Relaxed crystal structures

GdMg (Pm-3m), relaxed in PBE:
{"group": "Pm-3m", "cell": {"a": 3.835}, "sites": [["Gd", "1a", 0, 0, 0], ["Mg", "1b", 0.5, 0.5, 0.5]]}

GdMg3 (Fm-3m), relaxed in PBE:
{"group": "Fm-3m", "cell": {"a": 7.356}, "sites": [["Gd", "4a", 0, 0, 0], ["Mg", "4b", 0.5, 0.5, 0.5], ["Mg", "8c", 0.25, 0.25, 0.25]]}

CaGdMg2 (Fm-3m), relaxed in PBE:
{"group": "Fm-3m", "cell": {"a": 7.799}, "sites": [["Gd", "4a", 0, 0, 0], ["Ca", "4b", 0.5, 0.5, 0.5], ["Mg", "8c", 0.25, 0.25, 0.25]]}

SrGd2Mg2 (I4/mmm), relaxed in PBE:
{"group": "I4/mmm", "cell": {"a": 3.96, "c": 20.601}, "sites": [["Sr", "2a", 0, 0, 0], ["Gd", "4e", 0, 0, 0.1968], ["Mg", "4e", 0, 0, 0.3888]]}

Gd2YbMg2 (I4/mmm), relaxed in PBE:
{"group": "I4/mmm", "cell": {"a": 3.843, "c": 19.983}, "sites": [["Yb", "2a", 0, 0, 0], ["Gd", "4e", 0, 0, 0.1919], ["Mg", "4e", 0, 0, 0.4027]]}

GdMgAg (P-62m), relaxed in PBE:
{"group": "P-62m", "cell": {"a": 7.75, "c": 4.222}, "sites": [["Gd", "3g", 0.5867, 0, 0.5], ["Mg", "3f", 0.2446, 0, 0], ["Ag", "2c", "1/3", "2/3", 0], ["Ag", "1b", 0, 0, 0.5]]}

Gd3Mg5Ag (P-62m), relaxed in PBE:
{"group": "P-62m", "cell": {"a": 7.646, "c": 4.673}, "sites": [["Gd", "3g", 0.5918, 0, 0.5], ["Mg", "3f", 0.2326, 0, 0], ["Mg", "2c", "1/3", "2/3", 0], ["Ag", "1b", 0, 0, 0.5]]}

Gd3Mg4Ag2 (P-6), relaxed in PBE:
{"group": "P-6", "cell": {"a": 7.907, "c": 4.222}, "sites": [["Gd", "3k", 0.5864, 0.9835, 0.5], ["Mg", "3j", 0.2434, 0, 0], ["Ag", "1c", "1/3", "2/3", 0], ["Mg", "1e", "2/3", "1/3", 0], ["Ag", "1b", 0, 0, 0.5]]}
